Relaxed structures from a DFT study of these cases:
- bulk tetragonal (P4mm) KNbO3; stress-free
- bulk cubic perovskite SrRuO3; stress-free
- a shorted capacitor of tetragonal (P4mm) KNbO3 (001) between SrO-ended SrRuO3(001) electrodes; 17 cation planes thick, ending in NbO2, cubic perovskite SrRuO3 strained to fit the film, abrupt single-domain model

They can include metastable forms, forms that only their symmetry keeps from distorting, and reference structures, such as a clean host or a free molecule. Many lattices were held, and may come from another functional. Learned potentials proposed many of the starting structures, and made any amorphous part.

A periodic stack of film and electrode (8 K, 9 Nb, 36 O, 3 Ru and 4 Sr atoms), relaxed in r2SCAN+rVV10 with its third lattice vector free:
60
Lattice="3.9696 0 0 0 3.9696 0 0 0 47.8871" pbc="T T T"
K 0 0 0.026
O 1.985 0 1.957
O 0 1.985 1.957
Nb 1.985 1.985 2.072
K 0 0 4.036
O 1.985 1.985 3.964
O 1.985 0 5.986
O 0 1.985 5.986
Nb 1.985 1.985 6.102
O 1.985 1.985 7.993
K 0 0 8.059
O 1.985 0 10.014
O 0 1.985 10.014
Nb 1.985 1.985 10.131
O 1.985 1.985 12.022
K 0 0 12.09
O 1.985 0 14.045
O 0 1.985 14.045
Nb 1.985 1.985 14.159
K 0 0 16.12
O 1.985 1.985 16.053
O 1.985 0 18.074
O 0 1.985 18.074
Nb 1.985 1.985 18.184
K 0 0 20.147
O 1.985 1.985 20.084
O 1.985 0 22.105
O 0 1.985 22.105
Nb 1.985 1.985 22.199
O 1.985 1.985 24.116
K 0 0 24.163
O 1.985 0 26.135
O 0 1.985 26.135
Nb 1.985 1.985 26.195
O 1.985 1.985 28.143
K 0 0 28.156
O 1.985 0 30.198
O 0 1.985 30.198
Nb 1.985 1.985 30.185
O 1.985 1.985 32.106
Sr 0 0 32.341
O 1.985 0 34.041
O 0 1.985 34.041
Ru 1.985 1.985 34.13
Sr 0 0 36.131
O 1.985 1.985 36.069
O 1.985 0 38.013
O 0 1.985 38.013
Ru 1.985 1.985 38.02
Sr 0 0 39.946
O 1.985 1.985 39.962
Ru 1.985 1.985 41.923
O 1.985 0 41.959
O 0 1.985 41.959
Sr 0 0 43.765
O 1.985 1.985 43.916
O 1.985 0 45.791
O 0 1.985 45.791
Nb 1.985 1.985 45.915
O 1.985 1.985 47.824
